Relaxed structures: I41/amd TaBO4(100) on Fd-3m Ge(110)

2 cells of TaBO4(100) on 3 of Ge(110), with [001] along [001]; the film is strained by +3.1% and −3.2% in the plane and −0.5% along its normal. The learned potential PET-MAD placed the film on the substrate, for up to three pairs of terminations. DFT then relaxed up to 6 Å on each side of the interface, with the rest of the substrate held and the rest of the film rigid, and the same atoms of each slab alone.

The interface (24 B, 66 Ge, 6 H, 96 O and 24 Ta atoms), relaxed in r2SCAN+rVV10:
216
Lattice="0 5.658 0 -12.0024 0 0 0 0 53.76" pbc="T T F"
H -11.991 1.942 6.675
H -7.991 1.942 6.675
H -3.99 1.942 6.675
H -10.001 5.136 6.671
H -6 5.136 6.671
H -1.999 5.136 6.671
Ge -11.999 2.852 7.917
Ge -7.998 2.852 7.917
Ge -3.997 2.852 7.917
Ge -9.998 4.229 7.917
Ge -5.997 4.229 7.917
Ge -1.997 4.229 7.917
Ge -9.998 0.001 9.889
Ge -5.998 0.001 9.889
Ge -1.997 0.001 9.889
Ge -11.998 1.418 9.888
Ge -7.998 1.418 9.888
Ge -3.997 1.418 9.888
Ge -12.001 2.829 11.891
Ge -8 2.829 11.891
Ge -3.999 2.829 11.891
Ge -9.999 4.246 11.891
Ge -5.999 4.246 11.891
Ge -1.998 4.246 11.891
Ge -10.002 0 13.892
Ge -6.001 0 13.892
Ge -2 0 13.892
Ge -8.002 1.415 13.892
Ge -4.001 1.415 13.892
Ge 0 1.415 13.892
Ge -8.002 2.829 15.892
Ge -4.001 2.829 15.892
Ge 0 2.829 15.892
Ge -10.002 4.244 15.892
Ge -6.001 4.244 15.892
Ge -2 4.244 15.892
Ge -10.002 0 17.892
Ge -6.001 0 17.892
Ge -2 0 17.892
Ge -8.002 1.415 17.892
Ge -4.001 1.415 17.892
Ge 0 1.415 17.892
Ge -8.002 2.829 19.893
Ge -4.001 2.829 19.893
Ge 0 2.829 19.893
Ge -10.002 4.244 19.893
Ge -6.001 4.244 19.893
Ge -2 4.244 19.893
Ge -10.002 0 21.893
Ge -6.001 0 21.893
Ge -2 0 21.893
Ge -8.002 1.415 21.893
Ge -4.001 1.415 21.893
Ge 0 1.415 21.893
Ge -12.001 2.82 23.899
Ge -7.982 2.836 23.88
Ge -4.016 2.835 23.88
Ge -10.01 4.238 23.907
Ge -5.999 4.237 23.874
Ge -1.988 4.238 23.906
Ge -9.995 0.099 25.839
Ge -2 0.098 25.839
Ge -7.969 1.395 25.852
Ge -4.027 1.395 25.853
Ge -5.998 5.573 25.916
Ge -11.999 1.51 25.957
Ge -5.995 3.869 27.8
Ge -9.842 4.319 27.767
Ge -2.148 4.318 27.768
Ge -11.996 3.04 27.903
Ge -8.177 2.553 27.966
Ge -3.814 2.553 27.967
O -9.099 5.253 29.366
O -2.886 5.253 29.367
O -5.991 4.749 29.48
O -11.991 4.848 29.521
B -5.992 0.105 30.536
B -11.993 0.153 30.532
O -7.065 1.106 30.509
O -4.917 1.104 30.515
O -10.905 1.165 30.5
O -1.077 1.165 30.498
Ta -9.003 1.528 30.532
Ta -2.98 1.528 30.533
B -9.003 4.397 30.545
B -2.978 4.397 30.546
Ta -11.992 3.072 30.576
O -10.041 3.373 30.578
O -7.887 3.411 30.623
O -4.095 3.412 30.626
O -1.941 3.373 30.576
Ta -5.991 2.968 30.668
O -8.983 5.385 31.632
O -2.994 5.385 31.633
O -5.994 4.837 31.696
O -11.995 4.878 31.726
O -8.971 1.973 32.534
O -3.01 1.973 32.534
O -11.992 2.54 32.549
O -5.991 2.539 32.558
Ta -8.999 0.148 33.637
Ta -2.981 0.148 33.637
B -8.989 2.955 33.636
B -2.999 2.955 33.636
O -10.066 3.957 33.625
O -7.901 3.953 33.639
O -4.08 3.959 33.632
O -1.914 3.951 33.632
Ta -11.992 4.391 33.65
O -10.904 0.589 33.662
O -7.075 0.593 33.671
O -4.907 0.587 33.665
O -1.079 0.596 33.668
B -11.989 1.587 33.651
B -5.988 1.568 33.683
Ta -5.991 4.412 33.664
O -9.007 2.002 34.758
O -3.006 2.002 34.758
O -11.976 2.553 34.758
O -5.975 2.553 34.758
O -12 4.83 35.621
O -5.999 4.83 35.621
O -8.982 5.383 35.62
O -2.98 5.383 35.62
B -11.992 0.138 36.732
B -5.991 0.138 36.732
O -10.902 1.129 36.734
O -7.067 1.133 36.729
O -4.901 1.129 36.734
O -1.066 1.133 36.729
Ta -8.99 1.573 36.733
Ta -2.989 1.573 36.733
Ta -11.993 2.982 36.732
Ta -5.992 2.982 36.732
O -10.08 3.424 36.736
O -7.914 3.423 36.73
O -4.079 3.424 36.736
O -1.913 3.423 36.73
B -8.99 4.418 36.732
B -2.989 4.418 36.732
O -6.007 4.83 37.843
O -0.005 4.83 37.843
O -8.975 5.382 37.843
O -2.974 5.382 37.843
O -9 2.001 38.706
O -2.999 2.001 38.706
O -11.982 2.554 38.706
O -5.981 2.554 38.706
Ta -8.993 0.153 39.818
Ta -2.992 0.153 39.818
O -10.915 0.594 39.815
O -7.079 0.595 39.822
O -4.914 0.594 39.815
O -1.078 0.595 39.822
B -11.99 1.589 39.817
B -5.989 1.589 39.817
B -8.992 2.967 39.817
B -2.991 2.967 39.817
O -10.068 3.962 39.814
O -7.902 3.958 39.819
O -4.066 3.962 39.814
O -1.9 3.958 39.819
Ta -11.991 4.402 39.818
Ta -5.989 4.402 39.818
O -9.007 2.002 40.928
O -3.006 2.002 40.928
O -11.976 2.553 40.928
O -5.975 2.553 40.928
O -12 4.83 41.791
O -5.999 4.83 41.791
O -8.982 5.383 41.791
O -2.98 5.383 41.791
B -11.994 0.135 42.897
B -5.993 0.135 42.897
O -10.907 1.119 42.894
O -7.074 1.126 42.892
O -4.905 1.119 42.894
O -1.073 1.126 42.892
Ta -8.992 1.582 42.904
Ta -2.991 1.582 42.904
Ta -11.991 2.973 42.903
Ta -5.989 2.973 42.903
O -10.075 3.435 42.896
O -7.906 3.43 42.892
O -4.074 3.435 42.896
O -1.905 3.43 42.892
B -8.988 4.42 42.896
B -2.986 4.42 42.896
O -11.995 4.811 44.017
O -5.994 4.811 44.017
O -8.989 5.403 44.016
O -2.988 5.403 44.016
O -8.991 2.04 44.848
O -2.989 2.04 44.848
O -11.993 2.511 44.848
O -5.992 2.511 44.848
Ta -8.991 0.26 45.944
Ta -2.989 0.26 45.944
Ta -11.992 4.292 45.945
Ta -5.99 4.292 45.945
O -10.932 0.544 46.148
O -4.931 0.544 46.148
B -11.991 1.602 46.145
B -5.99 1.602 46.145
B -8.992 2.951 46.147
B -2.991 2.951 46.147
O -10.05 4.01 46.147
O -4.049 4.01 46.147
O -7.05 0.545 46.151
O -1.049 0.545 46.151
O -7.931 4.007 46.15
O -1.93 4.007 46.15
O -8.993 1.893 47.071
O -2.992 1.893 47.071
O -11.99 2.661 47.071
O -5.989 2.661 47.071

The strained slab of I41/amd TaBO4(100) alone (24 B, 96 O and 24 Ta atoms), relaxed in r2SCAN+rVV10:
144
Lattice="0 5.658 0 -12.0024 0 0 0 0 30.72" pbc="T T F"
O -11.985 4.712 6.578
O -5.983 4.713 6.579
O -8.985 5.503 6.578
O -2.984 5.503 6.578
B -11.986 0.121 7.506
B -5.984 0.121 7.506
O -10.929 1.187 7.49
O -7.04 1.188 7.487
O -4.928 1.187 7.49
O -1.039 1.188 7.487
O -10.041 3.371 7.491
O -7.928 3.37 7.488
O -4.039 3.371 7.491
O -1.928 3.37 7.488
B -8.984 4.436 7.506
B -2.983 4.436 7.506
Ta -8.984 1.478 7.687
Ta -2.983 1.478 7.687
Ta -11.986 3.079 7.687
Ta -5.984 3.079 7.687
O -11.988 4.881 8.787
O -5.987 4.881 8.787
O -8.982 5.335 8.787
O -2.98 5.335 8.787
O -8.985 1.972 9.618
O -2.983 1.972 9.618
O -11.985 2.586 9.618
O -5.984 2.586 9.618
Ta -8.984 0.143 10.736
Ta -2.983 0.143 10.736
O -10.899 0.604 10.736
O -7.071 0.611 10.742
O -4.898 0.604 10.736
O -1.07 0.611 10.742
B -11.982 1.594 10.742
B -5.981 1.594 10.742
B -8.988 2.964 10.742
B -2.987 2.964 10.742
O -7.897 3.948 10.742
O -1.896 3.948 10.742
O -10.07 3.955 10.736
O -4.069 3.955 10.736
Ta -11.986 4.416 10.736
Ta -5.984 4.416 10.736
O -9.001 2.003 11.844
O -2.999 2.003 11.844
O -11.969 2.555 11.843
O -5.968 2.555 11.843
O -11.994 4.832 12.706
O -5.993 4.832 12.706
O -8.975 5.385 12.706
O -2.974 5.385 12.706
B -11.986 0.139 13.817
B -5.985 0.139 13.817
O -10.895 1.131 13.82
O -7.06 1.135 13.815
O -4.894 1.131 13.82
O -1.059 1.135 13.815
Ta -8.983 1.575 13.819
Ta -2.982 1.575 13.819
Ta -11.987 2.984 13.818
Ta -5.986 2.984 13.818
O -10.073 3.426 13.822
O -7.908 3.425 13.815
O -4.072 3.426 13.822
O -1.906 3.425 13.815
B -8.983 4.42 13.818
B -2.982 4.42 13.818
O -12.001 4.832 14.929
O -6 4.832 14.929
O -8.969 5.384 14.928
O -2.967 5.384 14.928
O -8.993 2.002 15.791
O -2.992 2.002 15.791
O -11.976 2.556 15.791
O -5.974 2.556 15.791
Ta -8.986 0.155 16.903
Ta -2.985 0.155 16.903
O -10.908 0.596 16.901
O -7.073 0.597 16.907
O -4.907 0.596 16.901
O -1.072 0.597 16.907
B -11.984 1.591 16.903
B -5.982 1.591 16.903
B -8.985 2.968 16.903
B -2.984 2.968 16.903
O -10.061 3.964 16.9
O -7.895 3.96 16.905
O -4.06 3.964 16.9
O -1.894 3.96 16.905
Ta -11.984 4.404 16.904
Ta -5.983 4.404 16.904
O -9.001 2.003 18.014
O -2.999 2.003 18.014
O -11.969 2.555 18.014
O -5.968 2.555 18.014
O -11.994 4.832 18.877
O -5.993 4.832 18.877
O -8.975 5.385 18.877
O -2.974 5.385 18.877
B -11.988 0.136 19.982
B -5.987 0.136 19.982
O -10.9 1.121 19.98
O -7.068 1.127 19.978
O -4.899 1.121 19.98
O -1.067 1.127 19.978
Ta -8.985 1.584 19.989
Ta -2.984 1.584 19.989
Ta -11.984 2.974 19.988
Ta -5.983 2.974 19.988
O -10.069 3.437 19.982
O -7.9 3.432 19.978
O -4.068 3.437 19.982
O -1.899 3.432 19.978
B -8.981 4.422 19.982
B -2.98 4.422 19.982
O -11.989 4.812 21.103
O -5.988 4.812 21.103
O -8.982 5.405 21.102
O -2.981 5.405 21.102
O -8.984 2.042 21.933
O -2.983 2.042 21.933
O -11.987 2.513 21.933
O -5.986 2.513 21.933
Ta -8.984 0.262 23.029
Ta -2.983 0.262 23.029
Ta -11.985 4.294 23.03
Ta -5.984 4.294 23.03
O -10.926 0.546 23.233
O -7.043 0.547 23.236
O -4.925 0.546 23.233
O -1.042 0.547 23.236
B -11.984 1.603 23.231
B -5.983 1.603 23.231
B -8.985 2.953 23.232
B -2.984 2.953 23.232
O -10.043 4.011 23.233
O -7.925 4.009 23.236
O -4.042 4.011 23.233
O -1.923 4.009 23.236
O -8.987 1.895 24.157
O -2.985 1.895 24.157
O -11.984 2.663 24.156
O -5.982 2.663 24.156
